MgAl2Se2Te2 (C2)

This crystal was built from MgGa2Se2Te2 (C2; itself a constructed crystal) by replacing Ga by Al.

We optimised the atoms and lattice with plane-wave HSE06 in VASP, keeping the symmetry. For comparison we relaxed it with r2SCAN (VASP), the machine-learned potential PET-OMat-S+D3(BJ) and PBEsol (GPAW).

Computing times, on virtual CPUs of a shared Intel Xeon server
Method | k-points | One run
HSE06 (VASP) | 2×2×2 | not given
PBEsol (GPAW) | 5×5×7 | 2.6 min on 2 CPUs
r2SCAN (VASP) | 5×5×7 | not given
PET-OMat-S+D3(BJ) | n/a | under 1 s on 1 CPU
One run is the wall time to compute the 7-atom cell from scratch, at fixed geometry with those k-points, plus any analysis of its bands, orbitals and charges, which differs between methods. Semilocal runs correct the energies, forces and stresses of HSE06 (VASP) for a coarse k-mesh, and a single run's time leaves them out.

Spin-orbit coupling is left out of the properties listed below, though the crystal holds Te. The HSE06 k-mesh is coarse, which can put its gap about 0.1 eV off.

The crystal is monoclinic, C2 (No. 5), with a = 8.367 Å, b = 11.187 Å, c = 5.951 Å, β = 133.1°. Its sites are Mg 2a (0, 0.0007, 0); Al 2a (0, 0.5064, 0), 2b (0, 0.2714, 1/2); Se 4c (0.277, 0.8797, 0.022); Te 4c (0.273, 0.1471, 0.520). Mg has 2 Se at 2.61 and 2 Te at 2.80 Å; Al has 2 Se at 2.41 and 2 Te at 2.61 to 2.62 Å.

Band gap (eV): HSE06 gives 2.80, r2SCAN gives 2.42, PBEsol gives 1.91
Formation energy (eV/atom): HSE06 gives −0.920, r2SCAN gives −0.928, PET-OMat-S+D3(BJ) gives −0.722, PBEsol gives −0.721
Volume per atom (Å³): HSE06 gives 29.08, r2SCAN gives 29.16, PET-OMat-S+D3(BJ) gives 28.07, PBEsol gives 28.36
Bulk modulus (GPa): HSE06 gives 35, r2SCAN gives 35, PET-OMat-S+D3(BJ) gives 34, PBEsol gives 33
Harmonic-mean electron mass (m_e): r2SCAN gives 0.312, PBEsol gives 0.292
Shear modulus (GPa): HSE06 gives 19, r2SCAN gives 19, PET-OMat-S+D3(BJ) gives 17, PBEsol gives 17

In HSE06 the valence edge is mainly Te p.

At 0 K, PBEsol finds no imaginary vibration at the zone centre.